Relaxed surfaces of SnLi2Pt (F-43m)

Miller indices refer to the conventional cell with roughly a = 6.2 Å. A slab's termination, or an adsorbate's site, needn't be the most stable one. Unless it was free, the lattice is the bulk crystal's, which may come from another functional.

A (111) slab (4 Li, 2 Pt and 2 Sn atoms), relaxed in RPBE with the first 4 atoms held:
8
Lattice="4.5368 0 0 -2.2684 3.929 0 0 0 20.7625" pbc="T T F"
Li 0 2.619 6.068
Pt 2.268 1.31 7.109
Sn 0 0 7.742
Li 0 2.619 8.668
Li 2.268 1.31 9.684
Pt 0 0 10.621
Sn 0 2.619 11.4
Li 2.268 1.31 12.371

A (111) slab (4 Li, 2 Pt and 2 Sn atoms), relaxed in RPBE with the first 4 atoms held:
8
Lattice="4.5368 0 0 -2.2684 3.929 0 0 0 20.7625" pbc="T T F"
Li 2.268 1.31 5.964
Sn 0 2.619 6.903
Pt 0 0 7.742
Li 2.268 1.31 8.668
Li 0 2.619 9.66
Sn 0 0 10.657
Pt 2.268 1.31 11.2
Li 0 2.619 12.274

A (111) slab with H added as an adsorbate (1 H, 12 Li, 6 Pt and 6 Sn atoms), relaxed in RPBE with the first 12 atoms held:
25
Lattice="0 7.858 0 -6.8052 3.929 0 0 0 20.7625" pbc="T T F"
Li -2.268 1.31 5.964
Li -4.537 5.239 5.964
Li 0 5.239 5.964
Sn -4.537 2.619 6.903
Sn 0 2.619 6.903
Sn -2.268 6.548 6.903
Pt 0 0 7.742
Pt -2.268 3.929 7.742
Pt -4.537 7.858 7.742
Li -2.268 1.31 8.668
Li -4.537 5.239 8.668
Li 0 5.239 8.668
Li -0.002 2.526 9.677
Li -2.275 6.553 9.677
Li -4.544 10.476 9.671
Sn -2.226 3.937 10.602
Sn -4.59 7.87 10.617
Sn -0.001 7.764 10.696
Pt -4.537 5.224 11.166
Pt -2.271 9.148 11.163
Pt -0.011 5.213 11.556
Li -0.005 2.673 12.392
Li -2.266 6.5 12.357
Li -4.546 10.426 12.359
H -0.013 4.684 13.13

A (111) slab with H added as an adsorbate (1 H, 12 Li, 6 Pt and 6 Sn atoms), relaxed in RPBE with the first 12 atoms held:
25
Lattice="0 7.858 0 -6.8052 3.929 0 0 0 20.7625" pbc="T T F"
Li -4.537 2.619 6.068
Li 0 2.619 6.068
Li -2.268 6.548 6.068
Pt -2.268 1.31 7.109
Pt -4.537 5.239 7.109
Pt 0 5.239 7.109
Sn 0 0 7.742
Sn -2.268 3.929 7.742
Sn -4.537 7.858 7.742
Li -4.537 2.619 8.668
Li 0 2.619 8.668
Li -2.268 6.548 8.668
Li -2.155 1.244 9.779
Li -4.65 5.173 9.778
Li 0 5.37 9.779
Pt -2.269 3.929 10.543
Pt -4.537 7.858 10.543
Pt 0 0 11.55
Sn -4.436 2.561 11.49
Sn 0 2.736 11.49
Sn -2.369 6.49 11.49
Li -2.201 1.271 12.58
Li -4.604 5.2 12.579
Li 0 5.316 12.58
H -6.804 3.93 13.143

A (111) slab (12 Li, 6 Pt and 6 Sn atoms), relaxed in RPBE with the first 12 atoms held:
24
Lattice="0 7.858 0 -6.8052 3.929 0 0 0 20.7625" pbc="T T F"
Li -2.268 1.31 5.964
Li -4.537 5.239 5.964
Li 0 5.239 5.964
Sn -4.537 2.619 6.903
Sn 0 2.619 6.903
Sn -2.268 6.548 6.903
Pt 0 0 7.742
Pt -2.268 3.929 7.742
Pt -4.537 7.858 7.742
Li -2.268 1.31 8.668
Li -4.537 5.239 8.668
Li 0 5.239 8.668
Li 0 2.62 9.673
Li -2.266 6.546 9.673
Li -4.54 10.475 9.673
Sn 0 0 10.695
Sn -2.27 3.927 10.691
Sn -4.536 7.856 10.691
Pt -4.537 5.237 11.231
Pt 0 5.237 11.232
Pt -2.268 9.166 11.231
Li 0 2.62 12.339
Li -2.267 6.546 12.339
Li -4.538 10.475 12.339

A (111) slab with OH added as an adsorbate (1 H, 12 Li, 1 O, 6 Pt and 6 Sn atoms), relaxed in RPBE with the first 12 atoms held:
26
Lattice="0 7.858 0 -6.8052 3.929 0 0 0 20.7625" pbc="T T F"
Li -4.537 2.619 6.068
Li 0 2.619 6.068
Li -2.268 6.548 6.068
Pt -2.268 1.31 7.109
Pt -4.537 5.239 7.109
Pt 0 5.239 7.109
Sn 0 0 7.742
Sn -2.268 3.929 7.742
Sn -4.537 7.858 7.742
Li -4.537 2.619 8.668
Li 0 2.619 8.668
Li -2.268 6.548 8.668
Li -2.229 1.287 9.807
Li -4.576 5.216 9.807
Li 0 5.284 9.807
Pt -2.268 3.929 10.481
Pt -4.537 7.858 10.481
Pt 0 0 10.616
Sn -4.422 2.554 11.455
Sn 0 2.752 11.455
Sn -2.383 6.483 11.455
Li -1.336 0.772 13.106
Li -5.469 4.701 13.106
Li 0 6.315 13.104
O 0 0 14.208
H 0 7.856 15.174

A (111) slab (12 Li, 6 Pt and 6 Sn atoms), relaxed in RPBE with the first 12 atoms held:
24
Lattice="0 7.858 0 -6.8052 3.929 0 0 0 20.7625" pbc="T T F"
Li -4.537 2.619 6.068
Li 0 2.619 6.068
Li -2.268 6.548 6.068
Pt -2.268 1.31 7.109
Pt -4.537 5.239 7.109
Pt 0 5.239 7.109
Sn 0 0 7.742
Sn -2.268 3.929 7.742
Sn -4.537 7.858 7.742
Li -4.537 2.619 8.668
Li 0 2.619 8.668
Li -2.268 6.548 8.668
Li -2.264 1.307 9.7
Li -4.542 5.236 9.7
Li 0 5.245 9.7
Pt 0 0 10.635
Pt -2.268 3.929 10.618
Pt -4.537 7.858 10.618
Sn -4.535 2.619 11.445
Sn 0 2.622 11.445
Sn -2.27 6.548 11.445
Li -2.264 1.308 12.426
Li -4.542 5.237 12.426
Li 0 5.245 12.425
